Relaxed structures: C2/c Ta2O5(111) on P21/c LaVO4(001)

1 cell of Ta2O5(111) on 1 of LaVO4(001), with [1-10] along [100]; the film is strained by +1.6% and −4.3% in the plane and +0.6% along its normal. The learned potential PET-MAD placed the film on the substrate, for up to three pairs of terminations. DFT then relaxed up to 6 Å on each side of the interface, with the rest of the substrate held and the rest of the film rigid, and the same atoms of each slab alone.

The interface (12 La, 108 O, 24 Ta and 12 V atoms), relaxed in r2SCAN+rVV10:
156
Lattice="6.707 0 0 0 7.2579 0 0 0 53.76" pbc="T T F"
O 3.799 4.621 6.747
O 3.355 1.456 7.34
O 1.444 6.176 7.418
V 2.485 4.872 7.783
O 1.301 3.582 7.97
La 5.758 4.83 8.158
O 5.638 7.222 8.197
La 1.194 1.166 8.507
V 4.459 1.186 8.542
O 5.48 2.527 8.938
O 3.42 5.187 9.201
O 3.435 0.877 9.883
O 1.069 6.583 10.162
O 0.88 2.116 10.742
O 5.733 4.795 10.689
V 6.675 6.089 11.338
La 3.283 6.136 11.431
O 3.135 3.654 11.672
O 5.528 0.034 11.753
La 5.341 2.502 11.83
V 1.964 2.448 12.015
O 2.899 1.128 12.581
O 1.052 5.652 12.557
O 0.87 2.857 13.241
O 5.294 4.401 13.461
O 5.112 1.606 14.145
O 3.265 6.13 14.121
V 4.216 4.827 14.703
La 0.826 4.766 14.864
O 0.661 7.24 15.007
O 3.056 3.611 15.085
La 2.89 1.137 15.227
V 6.207 1.198 15.388
O 5.312 5.235 15.946
O 0.452 2.501 15.97
O 5.13 0.772 16.63
O 2.847 6.486 16.85
O 2.665 2.023 17.534
O 0.817 4.757 17.51
V 1.769 6.06 18.092
La 5.086 6.121 18.253
O 4.921 3.647 18.396
O 0.608 0.018 18.474
La 0.443 2.492 18.617
V 3.76 2.431 18.778
O 2.865 5.652 19.335
O 4.712 1.128 19.36
O 2.682 2.857 20.02
O 0.4 4.401 20.239
O 0.217 1.606 20.924
O 5.077 6.13 20.9
V 6.045 4.828 21.491
La 2.664 4.804 21.658
O 2.448 0.04 21.757
O 4.879 3.614 21.846
La 4.691 1.089 21.95
V 1.264 1.213 22.19
O 0.436 5.235 22.733
O 2.085 2.587 22.81
O 0.142 0.662 23.338
O 4.372 6.269 23.539
O 4.364 1.909 24.177
O 2.47 4.783 24.813
O 6.344 3.706 25.022
V 3.487 6.151 24.97
La 0.173 6.101 25.127
O 2.306 0.105 25.195
V 5.338 2.395 25.446
La 1.911 2.493 25.458
O 6.477 1.248 25.935
O 4.709 6.152 26.181
O 4.042 2.462 26.668
O 1.43 3.608 27.488
O 5.418 4.183 27.772
O 0.204 6.407 27.927
O 3.017 5.943 28.277
Ta 4.991 6.02 28.341
O 4.782 0.698 28.498
Ta 4.752 2.585 28.565
O 1.86 1.277 28.77
Ta 1.495 3.195 29.246
Ta 1.618 6.749 29.233
O 6.353 2.542 29.648
O 3.405 3.309 29.568
O 1.032 4.896 30.111
O 5.159 5.514 30.095
O 0.204 0.06 30.755
O 2.749 6.777 30.908
O 1.61 2.35 31.361
O 4.469 1.699 31.597
Ta 6.401 1.732 31.653
Ta 6.379 5.45 31.662
O 6.144 3.679 32.058
O 3.342 4.35 32.213
Ta 3.115 2.582 32.629
Ta 3.117 6.267 32.634
O 5.035 6.337 32.673
O 1.164 5.645 32.943
O 0.012 1.218 33.362
O 2.594 0.71 33.505
O 1.695 3.121 34.113
O 4.274 2.61 34.254
O 3.121 5.446 34.671
O 5.962 4.788 34.95
Ta 1.17 1.234 34.969
Ta 1.166 4.827 34.953
O 0.943 6.74 35.431
O 4.839 0.162 35.507
Ta 4.617 2.078 35.984
O 6.53 2.115 35.991
Ta 4.609 5.67 35.968
O 2.662 1.456 36.265
O 1.509 4.288 36.683
O 4.091 3.779 36.826
O 3.193 6.191 37.434
O 5.772 5.68 37.575
O 4.618 1.257 37.993
O 0.752 0.6 38.271
Ta 2.663 0.639 38.274
Ta 2.667 4.303 38.291
O 2.441 2.552 38.753
O 6.336 3.232 38.828
Ta 6.106 1.481 39.29
Ta 6.114 5.147 39.305
O 1.32 5.184 39.312
O 4.159 4.526 39.586
O 3.006 0.099 40.004
O 5.588 6.849 40.147
O 4.69 2.002 40.755
O 0.562 1.491 40.896
O 6.116 4.327 41.314
Ta 4.177 0.122 41.617
O 2.225 3.674 41.649
Ta 4.139 3.712 41.607
O 3.93 5.627 42.086
O 1.118 6.279 42.156
Ta 0.919 0.987 42.611
O 2.835 1.027 42.61
Ta 0.856 4.543 42.647
O 5.65 0.305 42.969
O 4.47 3.193 43.324
O 0.361 2.647 43.462
O 6.133 5.095 44.145
O 2.025 4.446 44.354
O 1.075 0.123 44.457
Ta 5.575 3.27 45.001
Ta 5.637 6.866 44.999
O 5.461 1.456 45.317
O 3.779 6.707 45.379
O 4.137 3.713 46.075
Ta 2.172 3.795 46.059
Ta 1.976 7.155 46.065
O 0.291 3.507 46.25
O 2.258 1.67 46.536
O 0.02 6.696 46.514
O 2.205 5.396 47.016

The strained slab of C2/c Ta2O5(111) alone (60 O and 24 Ta atoms), relaxed in r2SCAN+rVV10:
84
Lattice="6.707 0 0 0 7.2579 0 0 0 33.6" pbc="T T F"
O 5.073 4.56 6.895
O 5.036 1.038 7.4
O 0.569 3.283 7.42
O 0.289 6.437 7.678
Ta 5.313 2.81 7.861
O 3.145 6.244 7.855
Ta 5.114 6.159 7.855
O 1.819 1.251 8.613
O 3.51 3.255 8.568
Ta 1.649 3.103 8.937
Ta 1.707 6.697 8.925
O 6.216 2.568 9.465
O 5.261 5.495 9.557
O 1.15 4.868 9.8
O 0.214 0.058 10.459
O 2.813 6.764 10.605
O 1.631 2.394 10.966
O 4.446 1.673 11.314
Ta 6.363 1.722 11.318
Ta 6.436 5.427 11.275
O 6.158 3.686 11.753
O 3.356 4.337 11.855
Ta 3.105 2.581 12.312
Ta 3.15 6.256 12.324
O 5.062 6.297 12.274
O 1.168 5.641 12.614
O 0.016 1.214 13.033
O 2.598 0.706 13.175
O 1.699 3.117 13.784
O 4.279 2.606 13.925
O 3.125 5.441 14.342
Ta 1.174 1.229 14.64
Ta 1.17 4.823 14.624
O 5.966 4.784 14.62
O 0.947 6.736 15.102
O 4.843 0.158 15.178
Ta 4.613 5.665 15.639
Ta 4.621 2.074 15.655
O 6.534 2.11 15.662
O 2.666 1.452 15.935
O 1.513 4.283 16.354
O 4.095 3.775 16.497
O 3.197 6.187 17.105
O 5.776 5.676 17.246
O 4.622 1.253 17.663
O 0.756 0.595 17.941
Ta 2.667 0.634 17.945
Ta 2.671 4.299 17.961
O 2.445 2.547 18.423
O 6.34 3.227 18.499
Ta 6.11 1.477 18.96
Ta 6.118 5.143 18.976
O 1.324 5.18 18.983
O 4.163 4.522 19.256
O 3.01 0.095 19.675
O 5.592 6.845 19.818
O 4.694 1.998 20.426
O 0.566 1.487 20.567
O 6.12 4.322 20.984
Ta 4.181 0.118 21.288
O 2.229 3.67 21.32
Ta 4.143 3.708 21.278
O 3.934 5.622 21.757
O 1.122 6.274 21.827
Ta 0.923 0.983 22.282
O 2.839 1.023 22.281
Ta 0.86 4.539 22.317
O 5.654 0.301 22.64
O 4.474 3.189 22.995
O 0.365 2.643 23.133
O 6.137 5.091 23.816
O 2.029 4.442 24.025
O 1.079 0.119 24.128
Ta 5.58 3.266 24.672
Ta 5.641 6.862 24.67
O 5.465 1.452 24.988
O 3.783 6.703 25.049
O 4.141 3.709 25.746
Ta 2.176 3.791 25.73
Ta 1.98 7.15 25.736
O 0.295 3.502 25.921
O 2.262 1.665 26.207
O 0.024 6.692 26.184
O 2.209 5.392 26.687
